Computed properties of MnCrAl6 (P4/mmm)

MnCrAl6 was modelled from HfCrAl6 (P4/mmm; itself a constructed crystal) by replacing Hf by Mn.

PBEsol: plane-wave DFT (VASP), gave the structure
MACE-MPA-0: machine-learned potential, relaxed for itself
TASK: meta-GGA DFT (VASP), at the PBEsol geometry

Computing times, on virtual CPUs of a shared Intel Xeon server
Method | k-points | One run
PBEsol (VASP) | 9×9×4 | not given
TASK (VASP) | 9×9×4 | not given
r2SCAN (Quantum ESPRESSO) | 9×9×4 | 15 min on 16 CPUs
MACE-MPA-0 | n/a | under 1 s on 1 CPU
PBEsol+DMFT (w2dynamics) | 10×10×4 | not given
One run is the wall time to compute the 8-atom cell from scratch, at fixed geometry with those k-points, plus any analysis of its bands, orbitals and charges, which differs between methods. DMFT's k-points and times are for primitive cells, which can have fewer atoms, and one run covers its bands and all the iterations of its loop.

The formation energy's elemental references include antiferromagnetic fcc Mn. The anisotropy is the energy with the spins across an axis, as a mean over such directions, less that with them along it. Here that axis is the crystal's main axis of symmetry. It is the spin-orbit part alone, with no dipolar or shape energy, for a perfectly ordered crystal at 0 K, from the magnetic force theorem on a finer k-mesh than the one listed (in the first method, 17×17×8). In tests on 17 metals, PBEsol gave the measured sign for 16, but came within a factor of two for only 10. TASK is a meta-GGA for band gaps, whose exchange depends strongly on the kinetic energy density, with LDA correlation. Bulk MnCrAl6 was computed with parallel spins. At its relaxed geometry under PBEsol, one antiparallel start ends about 105 meV per magnetic atom higher, and no other order was tried.

Tetragonal, P4/mmm (No. 123), with a = 3.750 Å, c = 7.913 Å
Al 1b (0, 0, 1/2), 1c (1/2, 1/2, 0), 4i (0, 1/2, 0.249)
Cr 1d (1/2, 1/2, 1/2)
Mn 1a (0, 0, 0)

Property | PBEsol | MACE-MPA-0 | TASK
Formation energy (eV/atom) | −0.169 | −0.176 | n/a
Spin moment per atom (μB) | 0.36 | n/a | 0.60
Volume per atom (Å³) | 13.91 | 13.97 | n/a
Magnetocrystalline anisotropy (positive for an easy axis), in meV/atom | −0.006 | n/a | n/a

It has no band gap in PBEsol, and the states at the Fermi level are mainly Cr d and Mn d. Dynamical mean-field theory (PBEsol+DMFT in w2dynamics; U = 4.5 eV and J = 0.7 eV on Cr d; U = 6 eV and J = 0.76 eV on Mn d) describes the paramagnet at 600 K. Such results depend on U and J. The paramagnet is a bad metal, in which d electrons of Cr and Mn scatter too strongly to form quasiparticles, so it has no mass enhancement. It has unscreened d moments of up to 1.7 μB.

At 0 K, MACE-MPA-0 finds no imaginary vibration in a supercell of 32 atoms.